Relaxed structures: R-3m KPrO2(10-14) on Pm-3m SrTiO3(110)

3 cells of KPrO2(10-14) on 4 of SrTiO3(110), with [20-2-1] along [001]; the film is strained by +4.0% and +0.9% in the plane and −1.6% along its normal. The learned potential PET-MAD placed the film on the substrate, for up to three pairs of terminations. DFT then relaxed up to 6 Å on each side of the interface, with the rest of the substrate held and the rest of the film rigid, and the same atoms of each slab alone.

The interface (21 K, 126 O, 21 Pr, 28 Sr and 28 Ti atoms), relaxed in r2SCAN+rVV10:
224
Lattice="7.804 0 0 0 11.0365 0 0 0 50.4" pbc="T T F"
O 1.954 4.438 6.803
O 5.856 4.438 6.803
O 1.954 9.956 6.803
O 5.856 9.956 6.803
O 0.002 2.602 7.709
O 3.904 2.602 7.709
O 0.002 8.12 7.709
O 3.904 8.12 7.709
Ti 1.952 3.034 7.832
Ti 5.854 3.034 7.832
Ti 1.952 8.552 7.832
Ti 5.854 8.552 7.832
Sr 0.002 0.075 7.885
Sr 3.904 0.075 7.885
Sr 0.002 5.593 7.885
Sr 3.904 5.593 7.885
O 1.952 1.203 9.122
O 5.854 1.203 9.122
O 1.952 6.721 9.122
O 5.854 6.721 9.122
O 1.951 3.964 9.382
O 5.853 3.964 9.382
O 1.951 9.482 9.382
O 5.853 9.482 9.382
Ti 1.953 0.065 10.609
Ti 5.855 0.065 10.609
O 0 5.502 10.617
O 3.902 5.502 10.617
Ti 1.953 5.583 10.609
Ti 5.855 5.583 10.609
O 0 11.02 10.617
O 3.902 11.02 10.617
Sr 0.001 2.793 10.655
Sr 3.903 2.793 10.655
Sr 0.001 8.312 10.655
Sr 3.903 8.312 10.655
O 1.951 1.38 12.002
O 5.853 1.38 12.002
O 1.951 4.139 12.002
O 5.853 4.139 12.002
O 1.951 6.898 12.002
O 5.853 6.898 12.002
O 1.951 9.657 12.002
O 5.853 9.657 12.002
Sr 0 0 13.381
Sr 3.902 0 13.381
O 0 2.759 13.381
Ti 1.951 2.759 13.381
O 3.902 2.759 13.381
Ti 5.853 2.759 13.381
Sr 0 5.518 13.381
Sr 3.902 5.518 13.381
O 0 8.277 13.381
Ti 1.951 8.277 13.381
O 3.902 8.277 13.381
Ti 5.853 8.277 13.381
O 1.951 1.38 14.761
O 5.853 1.38 14.761
O 1.951 4.139 14.761
O 5.853 4.139 14.761
O 1.951 6.898 14.761
O 5.853 6.898 14.761
O 1.951 9.657 14.761
O 5.853 9.657 14.761
O 0 0 16.141
Ti 1.951 0 16.141
O 3.902 0 16.141
Ti 5.853 0 16.141
Sr 0 2.759 16.141
Sr 3.902 2.759 16.141
O 0 5.518 16.141
Ti 1.951 5.518 16.141
O 3.902 5.518 16.141
Ti 5.853 5.518 16.141
Sr 0 8.277 16.141
Sr 3.902 8.277 16.141
O 1.951 1.38 17.52
O 5.853 1.38 17.52
O 1.951 4.139 17.52
O 5.853 4.139 17.52
O 1.951 6.898 17.52
O 5.853 6.898 17.52
O 1.951 9.657 17.52
O 5.853 9.657 17.52
Sr 0 0 18.9
Sr 3.902 0 18.9
O 0 2.759 18.9
Ti 1.951 2.759 18.9
O 3.902 2.759 18.9
Ti 5.853 2.759 18.9
Sr 0 5.518 18.9
Sr 3.902 5.518 18.9
O 0 8.277 18.9
Ti 1.951 8.277 18.9
O 3.902 8.277 18.9
Ti 5.853 8.277 18.9
O 1.926 4.16 20.205
O 5.881 4.164 20.195
O 1.932 9.686 20.216
O 5.87 9.684 20.213
O 1.97 1.401 20.357
O 5.833 1.401 20.353
O 1.952 6.944 20.369
O 5.855 6.942 20.366
Sr 7.801 2.781 21.548
Sr 3.906 2.792 21.586
O 3.903 5.458 21.573
Sr 3.903 8.237 21.638
Sr 7.801 8.255 21.572
Ti 1.961 0.016 21.652
Ti 5.84 0.022 21.659
O 0.005 5.532 21.696
Ti 1.97 5.561 21.717
Ti 5.83 5.559 21.72
O 3.898 10.926 21.65
O 0.001 11.02 21.666
O 1.911 3.874 22.801
O 5.893 3.871 22.771
O 5.897 9.391 22.847
O 1.905 9.395 22.85
O 1.999 1.064 23.231
O 5.798 1.069 23.215
O 2.023 6.609 23.267
O 5.792 6.607 23.262
O 7.789 2.48 24.334
Ti 1.95 2.849 24.265
Ti 5.855 2.905 24.28
Sr 7.794 11.008 24.347
O 3.905 2.605 24.365
Ti 5.856 8.438 24.367
Ti 1.948 8.455 24.373
Sr 0.016 5.486 24.463
O 0.011 8.012 24.522
O 3.896 8.146 24.511
Sr 3.916 11.029 24.512
Sr 3.871 5.513 25.045
O 5.93 4.242 25.426
O 1.841 4.144 25.478
O 1.915 9.849 25.495
O 5.9 9.808 25.483
O 3.552 5.747 27.43
O 3.539 1.909 27.758
K 5.888 0.033 27.942
K 5.961 3.746 27.925
Pr 2.034 3.779 27.909
K 5.938 7.699 27.884
Pr 2.065 0.064 28.012
O 0.425 1.958 28.117
O 0.42 5.696 28.107
Pr 2.06 7.57 28.054
O 3.599 9.338 28.141
O 0.399 9.305 28.219
O 1.824 3.831 30.297
O 1.843 7.46 30.34
O 1.803 0.147 30.357
Pr 0.188 1.979 30.496
K 4.094 1.959 30.495
Pr 0.165 5.646 30.474
K 4.122 5.671 30.49
Pr 0.167 9.343 30.541
K 4.08 9.351 30.632
O 6.389 0.142 30.691
O 6.37 3.818 30.676
O 6.374 7.491 30.684
O 7.783 1.966 32.941
O 7.783 5.645 32.941
O 7.783 9.324 32.941
K 2.254 0.148 33.108
Pr 6.16 0.144 33.106
K 2.254 3.827 33.108
Pr 6.16 3.823 33.106
K 2.254 7.506 33.108
Pr 6.16 7.502 33.106
O 4.531 2.003 33.27
O 4.531 5.681 33.27
O 4.531 9.36 33.27
O 5.937 0.127 35.512
O 5.937 3.805 35.512
O 5.937 7.484 35.512
K 0.409 1.988 35.68
Pr 4.315 1.984 35.678
K 0.409 5.667 35.68
Pr 4.315 5.662 35.678
K 0.409 9.345 35.68
Pr 4.315 9.341 35.678
O 2.686 0.163 35.842
O 2.686 3.842 35.842
O 2.686 7.521 35.842
O 4.092 1.966 38.084
O 4.092 5.645 38.084
O 4.092 9.324 38.084
Pr 2.47 0.144 38.249
Pr 2.47 3.823 38.249
Pr 2.47 7.502 38.249
K 6.368 0.148 38.251
K 6.368 3.827 38.251
K 6.368 7.506 38.251
O 0.84 2.003 38.413
O 0.84 5.681 38.413
O 0.84 9.36 38.413
O 2.213 0.153 40.684
O 2.213 3.831 40.684
O 2.213 7.51 40.684
K 4.469 1.989 40.825
K 4.469 5.668 40.825
K 4.469 9.347 40.825
Pr 0.602 1.991 40.882
Pr 0.602 5.67 40.882
Pr 0.602 9.349 40.882
O 6.754 0.152 41.051
O 6.754 3.831 41.051
O 6.754 7.51 41.051
O 0.31 1.986 43.223
O 0.31 5.665 43.223
O 0.31 9.344 43.223
Pr 6.431 0.154 43.385
O 4.953 1.981 43.442
Pr 6.431 3.833 43.385
O 4.953 5.66 43.442
Pr 6.431 7.511 43.385
O 4.953 9.339 43.442
K 2.652 0.149 43.52
K 2.652 3.828 43.52
K 2.652 7.507 43.52

The strained slab of R-3m KPrO2(10-14) alone (21 K, 42 O and 21 Pr atoms), relaxed in r2SCAN+rVV10:
84
Lattice="7.804 0 0 0 11.0365 0 0 0 28.8" pbc="T T F"
K 5.894 0.159 6.588
K 5.894 3.836 6.587
K 5.895 7.515 6.588
O 3.579 1.994 6.691
O 3.579 5.673 6.691
O 3.579 9.353 6.691
Pr 2.09 0.156 6.79
Pr 2.09 3.835 6.791
Pr 2.09 7.513 6.791
O 0.417 1.994 6.873
O 0.417 5.673 6.873
O 0.417 9.351 6.873
O 1.797 0.155 9.076
O 1.797 3.834 9.076
O 1.797 7.512 9.076
Pr 0.133 1.995 9.224
Pr 0.133 5.673 9.223
Pr 0.134 9.352 9.224
K 4.091 1.996 9.285
K 4.09 5.676 9.286
K 4.094 9.357 9.284
O 6.354 0.154 9.405
O 6.353 3.833 9.405
O 6.354 7.512 9.405
O 7.751 1.981 11.668
O 7.751 5.66 11.668
O 7.751 9.339 11.668
K 2.223 0.164 11.836
Pr 6.128 0.16 11.834
K 2.223 3.842 11.836
Pr 6.128 3.838 11.834
K 2.223 7.521 11.836
Pr 6.128 7.517 11.834
O 4.499 2.018 11.998
O 4.499 5.697 11.998
O 4.499 9.376 11.998
O 5.906 0.142 14.24
O 5.906 3.821 14.24
O 5.906 7.5 14.24
K 0.377 2.003 14.407
Pr 4.283 1.999 14.405
K 0.377 5.682 14.407
Pr 4.283 5.678 14.405
K 0.377 9.361 14.407
Pr 4.283 9.357 14.405
O 2.654 0.179 14.569
O 2.654 3.857 14.569
O 2.654 7.536 14.569
O 4.06 1.981 16.811
O 4.06 5.66 16.811
O 4.06 9.339 16.811
Pr 2.438 0.16 16.976
K 6.336 0.164 16.978
Pr 2.438 3.838 16.976
K 6.336 3.842 16.978
Pr 2.438 7.517 16.976
K 6.336 7.521 16.978
O 0.808 2.018 17.141
O 0.808 5.697 17.141
O 0.808 9.376 17.141
O 2.182 0.168 19.411
O 2.182 3.847 19.411
O 2.182 7.526 19.411
Pr 0.571 2.006 19.609
K 4.437 2.005 19.552
Pr 0.571 5.685 19.609
K 4.437 5.683 19.552
Pr 0.571 9.364 19.609
K 4.437 9.362 19.552
O 6.722 0.168 19.778
O 6.722 3.847 19.778
O 6.722 7.525 19.778
O 0.278 2.002 21.951
O 0.278 5.68 21.951
O 0.278 9.359 21.951
Pr 6.399 0.169 22.113
Pr 6.399 3.848 22.113
Pr 6.399 7.527 22.113
K 2.62 0.165 22.248
O 4.922 1.997 22.17
K 2.62 3.844 22.248
O 4.922 5.676 22.17
K 2.62 7.522 22.248
O 4.922 9.354 22.17
